Relaxed structures from a DFT study of Y in place of Hf at the 180° domain wall on (110) in polar orthorhombic (Pca21) Hf0.5Zr0.5O2

They can include metastable forms and reference structures, such as a clean host or a free molecule. Learned potentials proposed many of the starting structures, and made any amorphous part.

The defect with the wall at one place (Hf35O144YZr36, charge -1), relaxed in r2SCAN+rVV10:
216
Lattice="10.1258 0 0 5.0629 7.2776 0 0.0004 -2.2373 32.5797" pbc="T T T"
O 2.197 2.003 0.053
O 7.261 2.003 0.052
Zr 7.649 3.932 0.724
Zr 12.712 3.931 0.724
Zr 2.398 0.141 0.839
Zr 7.461 0.141 0.839
O 4.561 2.89 1.035
O 9.624 2.89 1.036
O 6.287 5.618 1.026
O 11.35 5.618 1.027
O 8.829 5.654 1.126
O 13.892 5.655 1.126
O 3.729 0.573 2.464
O 8.792 0.573 2.464
O 6.972 3.264 2.527
O 12.035 3.264 2.528
O 1.188 0.599 2.64
O 6.251 0.599 2.64
Hf 5.015 6.086 2.75
Hf 10.078 6.086 2.75
Hf 5.04 2.305 2.904
Hf 10.103 2.305 2.904
O 4.418 4.246 3.41
O 9.481 4.246 3.41
O 6.91 5.749 3.756
O 11.973 5.749 3.756
Zr 2.497 0.447 4.332
Zr 7.56 0.447 4.332
Zr 7.573 3.958 4.451
Zr 12.635 3.958 4.451
O 3.779 2.114 4.631
O 8.842 2.114 4.631
O 6.297 2.23 4.714
O 11.36 2.229 4.714
O 9.415 6.653 4.665
O 14.478 6.653 4.665
O 3.777 4.304 6.12
O 8.84 4.303 6.12
O 1.809 -0.167 6.16
O 6.871 -0.167 6.16
O 6.291 4.425 6.196
O 11.354 4.425 6.196
Hf 5.04 2.584 6.381
Hf 10.103 2.584 6.382
Hf 5.024 6.088 6.51
Hf 10.087 6.088 6.51
O 4.388 0.775 7.029
O 9.451 0.775 7.029
O 6.935 2.277 7.372
O 11.998 2.277 7.372
Zr 7.56 4.229 7.934
Zr 12.623 4.229 7.935
Zr 2.47 0.456 8.085
Zr 7.532 0.456 8.085
O 8.787 5.939 8.187
O 13.85 5.939 8.187
O 4.455 3.231 8.295
O 9.518 3.23 8.296
O 6.235 5.96 8.379
O 11.298 5.959 8.379
O 1.206 0.884 9.705
O 6.268 0.884 9.705
O 3.757 0.931 9.809
O 8.82 0.931 9.81
O 7.082 3.591 9.785
O 12.145 3.589 9.785
Hf 9.97 6.404 9.989
Hf 15.032 6.405 9.989
Hf 5.109 2.606 10.119
Hf 10.173 2.604 10.12
O 4.741 4.531 10.73
O 9.807 4.53 10.731
O 7.916 6.123 10.864
O 12.976 6.123 10.863
Zr 2.463 0.77 11.562
Zr 7.523 0.77 11.562
Zr 7.716 4.262 11.674
Zr 12.777 4.263 11.675
O 3.822 2.461 11.843
O 8.886 2.461 11.845
O 0.491 -0.269 11.851
O 5.552 -0.271 11.851
O 6.345 2.5 11.935
O 11.407 2.499 11.939
O 3.15 0.106 13.344
O 8.217 0.101 13.339
O 6.383 4.693 13.274
O 11.444 4.692 13.28
O 8.924 4.718 13.46
O 13.986 4.716 13.456
Hf 5.102 2.925 13.585
Hf 10.165 2.926 13.587
Hf 5.077 -0.856 13.736
Hf 10.144 -0.86 13.734
O 5.716 1.083 14.206
O 10.77 1.083 14.219
O 3.214 2.579 14.572
O 8.277 2.586 14.573
Zr 7.62 4.563 15.174
Zr 12.688 4.557 15.173
Zr 2.549 0.798 15.293
Zr 7.623 0.799 15.283
O 1.285 -1.043 15.444
O 6.35 -1.043 15.448
O 3.824 -0.92 15.534
O 8.894 -0.93 15.535
O 5.757 3.502 15.475
O 10.835 3.481 15.483
O 11.408 1.13 16.947
O 6.354 1.187 16.894
O 8.898 1.249 17.045
O 3.834 1.25 17.05
O 13.379 3.946 16.968
O 8.323 3.963 16.969
Hf 5.111 -0.566 17.207
Hf 10.153 -0.588 17.218
Hf 5.103 2.928 17.346
Hf 10.159 2.927 17.349
O 5.783 4.879 17.812
O 10.838 4.875 17.825
O 8.325 -0.916 18.24
O 3.289 -0.903 18.286
Zr 2.552 1.06 18.797
Zr 7.632 1.055 18.79
Zr 7.631 4.573 18.943
Zr 12.688 4.574 18.936
O 5.839 0.042 19.02
O 11.41 2.729 19.047
O 6.363 2.76 19.05
O 10.814 -0.011 19.131
O 3.844 2.862 19.177
O 8.908 2.852 19.164
O 3.096 0.514 20.637
O 8.306 0.465 20.618
O 11.448 4.811 20.606
O 6.333 4.927 20.596
O 8.835 4.941 20.712
O 13.951 5.052 20.708
Y 5.083 -0.567 20.948
Hf 5.094 3.213 20.866
Hf 10.134 3.188 20.864
Hf 10.156 -0.557 20.988
O 10.785 1.389 21.514
O 5.842 1.476 21.493
O 3.28 2.889 21.932
O 8.33 2.876 21.962
Zr 7.617 4.854 22.448
Zr 12.681 4.857 22.44
Zr 2.544 1.096 22.572
Zr 7.617 1.086 22.574
O 1.269 -0.745 22.721
O 6.384 -0.752 22.829
O 8.906 -0.63 22.821
O 5.755 3.817 22.804
O 10.834 3.773 22.808
O 3.781 -0.627 22.885
O 11.406 1.423 24.261
O 6.345 1.456 24.261
O 8.296 4.253 24.284
O 13.358 4.262 24.278
O 8.894 1.539 24.378
O 3.83 1.55 24.372
Hf 5.092 -0.283 24.48
Hf 10.147 -0.286 24.487
Hf 5.083 3.233 24.622
Hf 10.142 3.228 24.625
O 5.755 5.185 25.139
O 10.79 5.173 25.161
O 3.239 -0.592 25.573
O 8.302 -0.596 25.55
Zr 2.557 1.362 26.079
Zr 7.615 1.368 26.08
Zr 7.618 4.886 26.197
Zr 12.67 4.885 26.192
O 5.774 0.286 26.44
O 10.829 0.287 26.442
O 6.331 3.045 26.364
O 11.395 3.036 26.361
O 3.815 3.158 26.469
O 8.877 3.151 26.476
O 3.249 0.765 27.932
O 8.308 0.76 27.929
O 6.345 5.217 27.883
O 11.407 5.214 27.884
O 8.893 5.344 27.967
O 13.954 5.346 27.96
Hf 5.075 3.508 28.12
Hf 10.139 3.505 28.122
Hf 5.09 -0.264 28.255
Hf 10.153 -0.265 28.256
O 5.734 1.705 28.791
O 10.796 1.704 28.794
O 8.252 3.201 29.145
O 13.314 3.202 29.143
Zr 7.617 5.152 29.683
Zr 12.679 5.152 29.681
Zr 2.579 1.38 29.83
Zr 7.642 1.379 29.829
O 6.383 -0.417 29.949
O 1.321 -0.417 29.951
O 3.87 -0.398 30.15
O 8.933 -0.399 30.149
O 10.726 4.15 30.058
O 5.661 4.152 30.057
O 3.84 1.804 31.473
O 8.903 1.803 31.472
O 8.093 4.508 31.549
O 13.155 4.508 31.549
O 6.35 1.849 31.572
O 11.413 1.849 31.573
Hf 5.203 0.045 31.736
Hf 10.265 0.045 31.736
Hf 5.001 3.527 31.862
Hf 10.064 3.527 31.863
O 0.306 -1.827 32.5
O 5.37 -1.827 32.499

The defect with the wall at one place (Hf35O144YZr36, charge -1), relaxed in r2SCAN+rVV10:
216
Lattice="10.1258 0 0 5.0629 7.2776 0 0.0004 -2.2373 32.5797" pbc="T T T"
O 2.257 2.012 0.02
O 7.323 2.012 0.019
Zr 7.713 3.937 0.718
Zr 12.774 3.937 0.718
Zr 2.457 0.152 0.83
Zr 7.522 0.152 0.83
O 4.619 2.897 1.007
O 9.684 2.895 1.007
O 6.351 5.628 1
O 11.414 5.628 0.999
O 8.892 5.667 1.092
O 13.955 5.665 1.095
O 3.791 0.582 2.43
O 8.855 0.581 2.436
O 7.019 3.268 2.495
O 12.087 3.273 2.5
O 1.25 0.607 2.615
O 6.314 0.605 2.612
Hf 5.072 6.092 2.743
Hf 10.135 6.091 2.741
Hf 5.093 2.307 2.89
Hf 10.159 2.311 2.892
O 4.466 4.249 3.375
O 9.521 4.25 3.362
O 12.022 5.746 3.728
O 6.959 5.752 3.729
Zr 7.612 0.446 4.329
Zr 2.553 0.453 4.33
Zr 7.614 3.966 4.439
Zr 12.687 3.965 4.448
O 3.826 2.124 4.6
O 8.887 2.124 4.603
O 14.527 6.648 4.638
O 9.48 6.669 4.631
O 6.342 2.237 4.691
O 11.413 2.246 4.689
O 8.883 4.353 6.05
O 6.921 -0.165 6.123
O 1.852 -0.148 6.125
O 3.83 4.297 6.102
O 6.339 4.416 6.202
O 11.403 4.417 6.205
Hf 5.084 2.579 6.374
Hf 10.127 2.6 6.364
Hf 5.078 6.093 6.504
Hf 10.134 6.095 6.502
O 4.392 0.768 6.969
O 9.462 0.764 6.98
O 6.912 2.25 7.396
O 11.95 2.264 7.44
Zr 7.606 4.222 7.946
Zr 12.684 4.227 7.954
Zr 2.544 0.462 8.098
Zr 7.613 0.463 8.092
O 9.398 3.207 8.178
O 8.875 5.927 8.205
O 13.953 5.895 8.202
O 4.423 3.155 8.288
O 6.33 6.018 8.32
O 11.394 6.03 8.333
O 8.852 0.698 9.762
O 3.842 0.814 9.752
O 6.931 3.632 9.775
O 12.139 3.682 9.793
O 1.34 0.829 9.867
O 6.35 0.94 9.864
Hf 5.104 6.353 10.021
Hf 10.144 6.378 10.021
Hf 5.082 2.608 10.144
Y 10.153 2.597 10.105
O 9.394 4.642 10.649
O 4.452 4.554 10.669
O 6.907 6.042 11.118
O 11.957 6.054 11.089
Zr 2.558 0.74 11.604
Zr 7.619 0.743 11.597
Zr 7.621 4.251 11.73
Zr 12.694 4.261 11.728
O 3.843 2.42 11.877
O 4.42 -0.296 11.96
O 9.467 -0.34 11.964
O 8.853 2.414 11.986
O 6.331 2.535 11.978
O 11.457 2.538 12.041
O 1.879 0.141 13.44
O 6.942 0.15 13.434
O 8.893 4.621 13.418
O 13.957 4.588 13.417
O 6.344 4.704 13.534
O 11.407 4.715 13.528
Hf 5.091 2.879 13.642
Hf 10.146 2.883 13.637
Hf 5.091 -0.879 13.778
Hf 10.159 -0.884 13.781
O 4.42 1.073 14.294
O 9.51 1.06 14.317
O 6.935 2.569 14.707
O 11.998 2.573 14.729
Zr 7.623 4.533 15.236
Zr 12.681 4.528 15.235
Zr 7.63 0.773 15.349
Zr 2.557 0.774 15.353
O 8.907 6.21 15.52
O 13.968 6.201 15.517
O 1.298 -0.962 15.632
O 6.36 -0.955 15.625
O 4.408 3.452 15.598
O 9.464 3.452 15.596
O 3.83 1.105 17.038
O 8.893 1.101 17.04
O 6.347 1.233 17.117
O 11.407 1.232 17.123
O 6.929 3.925 17.085
O 11.988 3.93 17.087
Hf 5.099 -0.605 17.276
Hf 10.161 -0.607 17.278
Hf 5.085 2.9 17.412
Hf 10.147 2.901 17.411
O 4.442 4.869 17.95
O 9.504 4.87 17.948
O 1.923 -0.911 18.301
O 6.986 -0.91 18.299
Zr 2.558 1.04 18.838
Zr 7.621 1.04 18.837
Zr 7.595 4.545 18.985
Zr 12.658 4.545 18.986
O 3.791 2.749 19.107
O 8.855 2.748 19.106
O 4.513 0.039 19.212
O 9.575 0.038 19.214
O 6.305 2.766 19.306
O 11.368 2.767 19.306
O 6.335 4.969 20.628
O 11.398 4.969 20.629
O 2.082 0.396 20.705
O 7.145 0.396 20.705
O 8.887 5.015 20.727
O 13.95 5.015 20.729
Hf 4.971 3.211 20.892
Hf 10.035 3.212 20.892
Hf 5.173 -0.584 21.018
Hf 10.236 -0.585 21.019
O 4.804 1.339 21.655
O 9.868 1.339 21.655
O 7.976 2.932 21.789
O 13.038 2.932 21.789
Zr 7.588 4.86 22.46
Zr 12.651 4.86 22.46
Zr 2.713 1.07 22.575
Zr 7.776 1.07 22.574
O 3.887 -0.731 22.762
O 8.95 -0.731 22.762
O 5.613 3.818 22.771
O 10.675 3.819 22.771
O 1.345 -0.695 22.862
O 6.408 -0.694 22.862
O 6.445 1.501 24.2
O 11.507 1.502 24.2
O 8.264 4.192 24.264
O 13.327 4.193 24.264
O 3.922 1.528 24.375
O 8.985 1.528 24.375
Hf 5.159 -0.264 24.486
Hf 10.222 -0.263 24.486
Hf 5.134 3.233 24.64
Hf 10.197 3.233 24.64
O 5.756 5.175 25.146
O 10.819 5.175 25.146
O 3.264 -0.6 25.491
O 8.326 -0.6 25.492
Zr 2.613 1.376 26.068
Zr 7.676 1.376 26.068
Zr 7.664 4.887 26.187
Zr 12.727 4.887 26.187
O 5.821 0.304 26.401
O 10.884 0.304 26.401
O 6.395 3.043 26.367
O 11.458 3.043 26.367
O 3.877 3.158 26.45
O 8.94 3.158 26.45
O 3.302 0.762 27.895
O 8.365 0.762 27.895
O 6.396 5.232 27.857
O 11.459 5.233 27.856
O 8.946 5.354 27.932
O 14.009 5.354 27.932
Hf 5.133 3.513 28.117
Hf 10.196 3.513 28.117
Hf 5.15 -0.26 28.246
Hf 10.212 -0.26 28.246
O 5.785 1.704 28.765
O 10.848 1.704 28.765
O 8.301 3.206 29.108
O 13.364 3.206 29.108
Zr 7.676 5.158 29.67
Zr 12.739 5.158 29.671
Zr 2.641 1.385 29.821
Zr 7.704 1.385 29.821
O 1.387 -0.41 29.923
O 6.45 -0.409 29.923
O 5.718 4.16 30.031
O 10.781 4.16 30.03
O 3.938 -0.389 30.115
O 9.001 -0.389 30.114
O 3.905 1.813 31.441
O 8.968 1.813 31.441
O 6.417 1.86 31.546
O 11.479 1.86 31.544
O 8.154 4.52 31.52
O 13.217 4.518 31.521
Hf 5.268 0.057 31.726
Hf 10.33 0.056 31.725
Hf 5.064 3.534 31.855
Hf 10.127 3.535 31.855
O 0.366 -1.818 32.467
O 5.432 -1.817 32.466

The defect with the wall at one place (Hf35O144YZr36, charge -1), relaxed in r2SCAN+rVV10:
216
Lattice="10.1258 0 0 5.0629 7.2776 0 0.0004 -2.2373 32.5797" pbc="T T T"
O 2.204 2.003 0.045
O 7.266 2.003 0.045
Zr 7.655 3.931 0.724
Zr 12.718 3.931 0.724
Zr 2.404 0.142 0.839
Zr 7.467 0.142 0.839
O 4.567 2.89 1.029
O 9.629 2.889 1.029
O 6.294 5.619 1.02
O 11.357 5.619 1.02
O 8.836 5.655 1.119
O 13.899 5.655 1.118
O 3.736 0.573 2.458
O 8.799 0.573 2.458
O 6.976 3.264 2.521
O 12.039 3.264 2.521
O 1.195 0.599 2.633
O 6.258 0.599 2.633
Hf 5.021 6.084 2.75
Hf 10.084 6.085 2.75
Hf 5.045 2.303 2.903
Hf 10.107 2.303 2.903
O 4.421 4.245 3.4
O 9.484 4.245 3.4
O 6.916 5.747 3.748
O 11.979 5.747 3.748
Zr 2.502 0.445 4.333
Zr 7.566 0.445 4.333
Zr 7.577 3.957 4.451
Zr 12.639 3.957 4.451
O 3.782 2.114 4.625
O 8.845 2.114 4.624
O 6.3 2.229 4.707
O 11.363 2.229 4.706
O 9.421 6.652 4.659
O 14.485 6.653 4.659
O 3.784 4.304 6.113
O 8.847 4.303 6.113
O 1.813 -0.168 6.154
O 6.876 -0.168 6.153
O 6.297 4.424 6.19
O 11.36 4.424 6.191
Hf 5.045 2.583 6.381
Hf 10.109 2.583 6.382
Hf 5.028 6.087 6.51
Hf 10.092 6.087 6.51
O 4.392 0.774 7.021
O 9.454 0.774 7.02
O 6.939 2.275 7.364
O 12.003 2.275 7.364
Zr 7.566 4.228 7.932
Zr 12.628 4.228 7.934
Zr 2.474 0.455 8.088
Zr 7.536 0.456 8.087
O 8.791 5.938 8.183
O 13.853 5.939 8.182
O 4.458 3.228 8.288
O 9.522 3.228 8.289
O 6.238 5.961 8.373
O 11.301 5.962 8.372
O 1.21 0.884 9.7
O 6.273 0.883 9.704
O 3.761 0.931 9.803
O 8.822 0.93 9.802
O 7.082 3.591 9.775
O 12.146 3.589 9.776
Hf 9.976 6.407 9.992
Hf 15.035 6.406 9.991
Hf 5.112 2.603 10.117
Hf 10.177 2.601 10.119
O 4.739 4.529 10.716
O 9.811 4.53 10.718
O 7.921 6.129 10.857
O 12.977 6.123 10.857
Zr 2.464 0.769 11.569
Zr 7.531 0.765 11.57
Zr 7.724 4.266 11.664
Zr 12.779 4.262 11.672
O 0.481 -0.254 11.848
O 3.818 2.46 11.831
O 8.889 2.456 11.839
O 5.556 -0.27 11.854
O 6.35 2.496 11.931
O 11.409 2.499 11.932
O 6.394 4.736 13.219
O 11.445 4.684 13.273
O 3.16 0.112 13.352
O 8.212 0.09 13.35
O 8.93 4.712 13.445
O 13.992 4.712 13.443
Hf 5.113 2.934 13.573
Hf 10.161 2.916 13.588
Hf 5.08 -0.858 13.743
Hf 10.149 -0.86 13.739
O 5.717 1.082 14.231
O 10.784 1.082 14.216
O 3.248 2.578 14.615
O 8.294 2.563 14.576
Zr 7.626 4.551 15.155
Zr 12.672 4.557 15.161
Zr 2.549 0.785 15.311
Zr 7.61 0.784 15.305
O 1.29 -1.034 15.447
O 5.825 3.548 15.369
O 11.399 6.212 15.447
O 3.831 -0.939 15.542
O 10.807 3.488 15.483
O 8.895 -0.932 15.554
O 6.379 1.031 16.98
O 11.387 1.146 16.969
O 8.292 3.946 16.978
O 13.211 3.994 16.997
O 3.765 1.155 17.075
O 8.882 1.262 17.072
Hf 5.067 -0.598 17.234
Hf 10.152 -0.575 17.236
Y 5.08 2.923 17.312
Hf 10.15 2.933 17.354
O 10.771 4.873 17.883
O 5.829 4.961 17.868
O 3.256 -0.913 18.328
O 8.332 -0.902 18.299
Zr 2.55 1.067 18.815
Zr 7.614 1.068 18.808
Zr 7.608 4.576 18.94
Zr 12.663 4.584 18.935
O 11.389 2.742 19.089
O 5.764 -0.015 19.175
O 10.811 0.029 19.172
O 6.38 2.736 19.196
O 3.777 2.862 19.247
O 8.902 2.859 19.183
O 8.291 0.472 20.646
O 6.339 4.945 20.623
O 11.401 4.913 20.622
O 3.229 0.464 20.651
O 8.889 5.027 20.746
O 13.952 5.038 20.74
Hf 5.088 3.206 20.845
Hf 10.145 3.203 20.851
Hf 5.074 -0.56 20.992
Hf 10.14 -0.554 20.988
O 5.728 1.383 21.528
O 10.818 1.395 21.506
O 3.243 2.891 21.942
O 8.306 2.887 21.919
Zr 7.61 4.858 22.444
Zr 12.678 4.853 22.443
Zr 2.551 1.101 22.566
Zr 7.602 1.1 22.562
O 6.331 -0.752 22.724
O 1.266 -0.743 22.728
O 3.813 -0.627 22.849
O 8.876 -0.619 22.842
O 5.775 3.767 22.799
O 10.83 3.768 22.801
O 6.346 1.422 24.261
O 11.408 1.426 24.259
O 8.307 4.26 24.275
O 13.374 4.267 24.278
O 3.828 1.548 24.368
O 8.889 1.55 24.362
Hf 5.085 -0.285 24.488
Hf 10.146 -0.282 24.485
Hf 5.085 3.228 24.619
Hf 10.147 3.227 24.62
O 5.759 5.183 25.125
O 10.821 5.182 25.127
O 3.244 -0.595 25.552
O 8.306 -0.593 25.551
Zr 2.555 1.364 26.08
Zr 7.618 1.364 26.079
Zr 7.618 4.882 26.193
Zr 12.681 4.883 26.195
O 5.77 0.284 26.438
O 10.832 0.285 26.436
O 6.336 3.042 26.351
O 11.399 3.043 26.353
O 3.819 3.154 26.467
O 8.881 3.152 26.468
O 3.25 0.761 27.924
O 8.313 0.761 27.924
O 6.346 5.214 27.874
O 11.409 5.214 27.875
O 8.894 5.344 27.957
O 13.957 5.345 27.956
Hf 5.078 3.504 28.121
Hf 10.141 3.505 28.121
Hf 5.093 -0.268 28.257
Hf 10.156 -0.267 28.256
O 5.738 1.703 28.784
O 10.801 1.703 28.784
O 8.254 3.2 29.136
O 13.317 3.2 29.135
Zr 7.62 5.15 29.68
Zr 12.682 5.15 29.681
Zr 2.584 1.378 29.83
Zr 7.647 1.378 29.829
O 1.327 -0.418 29.943
O 6.389 -0.418 29.944
O 3.876 -0.399 30.143
O 8.939 -0.399 30.143
O 5.664 4.151 30.05
O 10.728 4.151 30.051
O 3.846 1.804 31.465
O 8.909 1.804 31.465
O 8.097 4.508 31.542
O 13.16 4.508 31.542
O 6.357 1.85 31.566
O 11.42 1.85 31.566
Hf 5.208 0.046 31.736
Hf 10.272 0.046 31.736
Hf 5.007 3.527 31.862
Hf 10.07 3.527 31.863
O 0.312 -1.827 32.492
O 5.374 -1.827 32.491

The defect with the wall at one place (Hf35O144YZr36, charge -1), relaxed in r2SCAN+rVV10:
216
Lattice="10.1258 0 0 5.0629 7.2776 0 0.0004 -2.2373 32.5797" pbc="T T T"
O 2.207 2.004 0.047
O 7.27 2.004 0.047
Zr 7.658 3.931 0.727
Zr 12.72 3.931 0.727
Zr 2.408 0.143 0.839
Zr 7.47 0.143 0.839
O 4.571 2.891 1.03
O 9.634 2.891 1.03
O 6.298 5.619 1.02
O 11.361 5.619 1.021
O 8.838 5.655 1.118
O 13.901 5.655 1.118
O 3.743 0.574 2.453
O 8.805 0.574 2.453
O 6.979 3.264 2.524
O 12.042 3.264 2.525
O 1.2 0.599 2.636
O 6.263 0.599 2.636
Hf 5.024 6.085 2.75
Hf 10.086 6.085 2.75
Hf 5.049 2.306 2.903
Hf 10.112 2.306 2.903
O 4.419 4.245 3.401
O 9.482 4.245 3.401
O 6.911 5.742 3.752
O 11.973 5.742 3.753
Zr 2.508 0.447 4.332
Zr 7.571 0.447 4.332
Zr 7.581 3.961 4.456
Zr 12.644 3.961 4.458
O 3.785 2.116 4.624
O 8.848 2.116 4.624
O 6.302 2.24 4.713
O 11.364 2.241 4.714
O 9.419 6.644 4.654
O 14.482 6.645 4.653
O 1.814 -0.156 6.134
O 6.877 -0.157 6.135
O 3.786 4.301 6.124
O 8.849 4.301 6.125
O 6.302 4.416 6.226
O 11.365 4.416 6.229
Hf 5.038 2.581 6.382
Hf 10.102 2.581 6.384
Hf 5.034 6.09 6.509
Hf 10.098 6.09 6.51
O 4.366 0.762 6.988
O 9.429 0.762 6.989
O 6.889 2.266 7.407
O 11.954 2.267 7.406
Zr 7.566 4.228 7.965
Zr 12.629 4.227 7.971
Zr 2.502 0.466 8.087
Zr 7.566 0.467 8.088
O 8.841 5.908 8.222
O 13.903 5.909 8.221
O 9.418 3.15 8.304
O 4.357 3.151 8.301
O 6.291 6.02 8.32
O 11.355 6.022 8.327
O 3.783 0.804 9.736
O 8.843 0.8 9.741
O 1.232 0.939 9.817
O 6.297 0.934 9.824
O 6.867 3.627 9.782
O 11.93 3.627 9.786
Hf 5.049 6.367 10.015
Hf 10.109 6.371 10.015
Hf 5.027 2.595 10.143
Hf 10.091 2.592 10.147
O 4.38 4.565 10.638
O 9.453 4.565 10.644
O 6.954 6.071 10.964
O 11.999 6.063 10.993
Zr 2.5 0.734 11.572
Zr 7.566 0.73 11.575
Zr 7.541 4.247 11.705
Zr 12.592 4.24 11.722
O 8.787 2.447 11.811
O 3.719 2.451 11.8
O 4.464 -0.257 11.924
O 9.535 -0.258 11.921
O 6.241 2.464 12.002
O 11.297 2.467 12.009
O 6.279 4.705 13.271
O 11.32 4.664 13.333
O 2.032 0.096 13.41
O 7.087 0.08 13.417
O 8.816 4.71 13.437
O 13.878 4.722 13.418
Hf 4.914 2.921 13.612
Hf 9.961 2.906 13.63
Hf 0.048 -0.895 13.761
Hf 5.1 -0.891 13.764
O 4.767 1.047 14.38
O 9.809 1.031 14.361
O 2.855 2.626 14.498
O 7.911 2.616 14.501
Zr 7.509 4.545 15.189
Zr 12.578 4.549 15.189
Zr 7.711 0.748 15.318
Zr 2.647 0.769 15.326
O 5.561 3.632 15.38
O 3.813 -1.042 15.483
O 8.882 -1.042 15.498
O 10.587 3.517 15.49
O 1.281 -0.971 15.569
O 6.325 -1.026 15.567
O 6.425 1.087 16.942
O 11.431 1.204 16.937
O 8.176 3.874 16.994
O 13.103 3.904 17.006
O 3.81 1.135 17.096
O 8.923 1.233 17.102
Hf 5.082 -0.583 17.232
Hf 10.168 -0.562 17.238
Y 5.084 2.925 17.352
Hf 10.138 2.933 17.381
O 10.709 4.869 17.923
O 5.776 4.96 17.923
O 3.223 -0.918 18.295
O 8.298 -0.917 18.261
Zr 2.552 1.075 18.811
Zr 7.616 1.074 18.805
Zr 7.598 4.58 18.943
Zr 12.647 4.581 18.935
O 11.385 2.738 19.122
O 5.755 -0.001 19.155
O 10.803 0.047 19.158
O 6.381 2.73 19.231
O 8.896 2.856 19.192
O 3.773 2.861 19.257
O 3.22 0.458 20.645
O 8.282 0.463 20.64
O 11.396 4.925 20.625
O 6.336 4.956 20.633
O 8.886 5.03 20.744
O 13.948 5.04 20.738
Hf 5.086 3.211 20.854
Hf 10.143 3.206 20.855
Hf 5.073 -0.557 20.988
Hf 10.14 -0.551 20.987
O 5.718 1.38 21.534
O 10.808 1.392 21.513
O 3.236 2.892 21.943
O 8.301 2.887 21.92
Zr 7.61 4.861 22.445
Zr 12.677 4.856 22.444
Zr 2.548 1.1 22.566
Zr 7.6 1.101 22.561
O 6.329 -0.751 22.726
O 1.265 -0.742 22.732
O 3.815 -0.626 22.844
O 8.878 -0.617 22.838
O 5.774 3.767 22.803
O 10.829 3.77 22.802
O 6.346 1.424 24.261
O 11.409 1.428 24.259
O 8.307 4.262 24.276
O 13.374 4.269 24.278
O 3.828 1.549 24.367
O 8.889 1.551 24.361
Hf 5.085 -0.283 24.487
Hf 10.147 -0.28 24.485
Hf 5.084 3.229 24.621
Hf 10.147 3.228 24.621
O 5.758 5.184 25.126
O 10.821 5.183 25.128
O 8.305 -0.592 25.55
O 3.243 -0.593 25.55
Zr 2.556 1.365 26.081
Zr 7.619 1.365 26.079
Zr 7.618 4.884 26.193
Zr 12.682 4.885 26.195
O 5.77 0.285 26.437
O 10.832 0.287 26.436
O 6.336 3.043 26.352
O 11.4 3.044 26.354
O 3.819 3.155 26.467
O 8.882 3.153 26.468
O 3.251 0.761 27.924
O 8.314 0.762 27.924
O 6.346 5.215 27.875
O 11.409 5.216 27.875
O 8.895 5.345 27.956
O 13.958 5.346 27.956
Hf 5.079 3.506 28.122
Hf 10.143 3.506 28.121
Hf 5.095 -0.266 28.257
Hf 10.157 -0.266 28.257
O 5.739 1.704 28.784
O 10.803 1.704 28.784
O 8.256 3.201 29.136
O 13.319 3.201 29.136
Zr 7.622 5.151 29.681
Zr 12.684 5.151 29.682
Zr 2.586 1.379 29.831
Zr 7.649 1.379 29.83
O 1.328 -0.416 29.944
O 6.391 -0.417 29.944
O 3.878 -0.398 30.143
O 8.941 -0.398 30.143
O 5.667 4.151 30.051
O 10.73 4.151 30.051
O 3.849 1.804 31.466
O 8.912 1.804 31.466
O 8.101 4.51 31.542
O 13.164 4.51 31.542
O 6.359 1.85 31.567
O 11.422 1.85 31.567
Hf 5.211 0.047 31.736
Hf 10.274 0.047 31.736
Hf 5.01 3.527 31.863
Hf 10.073 3.527 31.863
O 0.315 -1.826 32.491
O 5.379 -1.826 32.491
